Relaxed point defects in AuIn2 (Fm-3m)

Each is one defect in a periodic cell, named by the atoms that it adds and removes. Nearby atoms may have rearranged, and its site needn't be the most stable one. Unless it was free, the lattice is the bulk crystal's, which may come from another functional.

One Au vacancy (Au15In32), relaxed in PBEsol:
47
Lattice="-6.5391 6.5391 -6.5391 6.5391 6.5391 -6.5391 6.5391 -6.5391 -6.5391" pbc="T T T"
In 4.895 4.895 -14.718
Au 3.25 3.25 -13.078
In 1.55 1.55 -11.528
In 4.899 1.644 -11.434
In 8.179 1.644 -11.434
In 1.644 4.899 -11.434
In 4.895 4.895 -11.438
In 1.644 8.179 -11.434
Au 3.25 0 -9.828
Au 9.828 0 -9.828
Au 0 3.25 -9.828
Au 6.539 3.289 -9.789
Au 3.289 6.539 -9.789
Au 0 9.828 -9.828
In 1.644 -1.644 -8.179
In 4.895 -1.64 -8.183
In 8.183 -1.64 -8.183
In -1.644 1.644 -8.179
In 1.644 1.644 -8.179
In 4.895 1.64 -8.183
In 8.183 1.64 -8.183
In -1.64 4.895 -8.183
In 1.64 4.895 -8.183
In -1.64 8.183 -8.183
In 1.64 8.183 -8.183
In 4.989 4.989 -8.09
Au 3.289 -3.289 -6.539
Au 0 0 -6.539
Au 6.539 0 -6.539
Au -3.289 3.289 -6.539
Au 3.289 3.289 -6.539
Au 0 6.539 -6.539
In 4.989 -4.989 -4.989
In -4.989 4.989 -4.989
In 4.989 4.989 -4.989
In 1.644 -1.644 -4.899
In 4.895 -1.64 -4.895
In -1.644 1.644 -4.899
In 1.644 1.644 -4.899
In 4.895 1.64 -4.895
In -1.64 4.895 -4.895
In 1.64 4.895 -4.895
Au 3.25 0 -3.25
Au 0 3.25 -3.25
In 1.55 -1.55 -1.55
In -1.55 1.55 -1.55
In 1.55 1.55 -1.55

One In vacancy (Au16In31), relaxed in PBEsol:
47
Lattice="-6.5391 6.5391 -6.5391 6.5391 6.5391 -6.5391 6.5391 -6.5391 -6.5391" pbc="T T T"
In 4.948 4.948 -14.757
In 4.916 1.663 -14.724
In 1.663 4.916 -14.724
In 1.635 1.635 -14.535
Au 6.513 0.028 -13.05
Au 9.835 3.241 -13.05
Au 3.322 3.322 -13.131
Au 0.028 6.513 -13.05
Au 3.241 9.835 -13.05
In 4.916 4.916 -11.471
In 4.916 -1.646 -11.416
In 1.635 -1.457 -11.443
In -1.457 1.635 -11.443
In 4.727 1.635 -11.443
In 8.174 1.635 -11.443
In 1.635 4.727 -11.443
In -1.646 4.916 -11.416
In 1.635 8.174 -11.443
Au 3.322 -0.053 -9.756
Au 9.835 0.028 -9.837
Au 6.513 3.241 -9.837
Au -0.053 3.322 -9.756
Au 3.241 6.513 -9.837
Au 0.028 9.835 -9.837
In 1.635 1.635 -8.351
In 1.663 -1.646 -8.162
In 4.916 1.607 -8.162
In 8.174 1.635 -8.174
In -1.646 1.663 -8.162
In 1.607 4.916 -8.162
In 4.861 4.861 -8.218
In 8.146 4.893 -8.185
In 4.893 8.146 -8.185
In 1.635 8.174 -8.174
In 4.948 -1.678 -8.13
In -1.678 4.948 -8.13
Au 0.028 0.028 -6.565
Au 3.241 3.241 -6.565
Au 6.487 6.487 -6.592
In 1.635 -1.635 -4.904
In -1.635 1.635 -4.904
In 1.635 1.635 -4.904
In 4.904 1.635 -4.904
In 1.635 4.904 -4.904
In 4.893 4.893 -4.932
Au 3.241 0.028 -3.243
Au 0.028 3.241 -3.243
